Relaxed structures from a DFT study of the gas-phase reaction WF6 + SiH3NHSiH3 → W(N(SiH3)2)F5 + HF; second reactant: a molecular model of an imide bridge, surface modeled: silicon nitride

They can include metastable forms and fragments. Learned potentials proposed many of the starting structures.

A free molecule (5 F, 6 H, 1 N, 2 Si and 1 W atoms, singlet), relaxed in ωB97X-D3(BJ):
15
pbc="F F F"
W 0.355 -1.007 -1.214
F 2 -1.351 -0.435
F 0.773 -2.171 -2.62
F 1.089 0.337 -2.257
F -1.291 -0.658 -1.987
F -0.332 -2.487 -0.338
Si -1.123 1.582 0.011
H -0.659 2.612 0.973
H -2.512 1.178 0.327
H -1.004 2.077 -1.375
N -0.066 0.18 0.217
Si 0.577 -0.04 1.85
H 1.852 0.705 1.96
H -0.427 0.525 2.784
H 0.768 -1.482 2.104
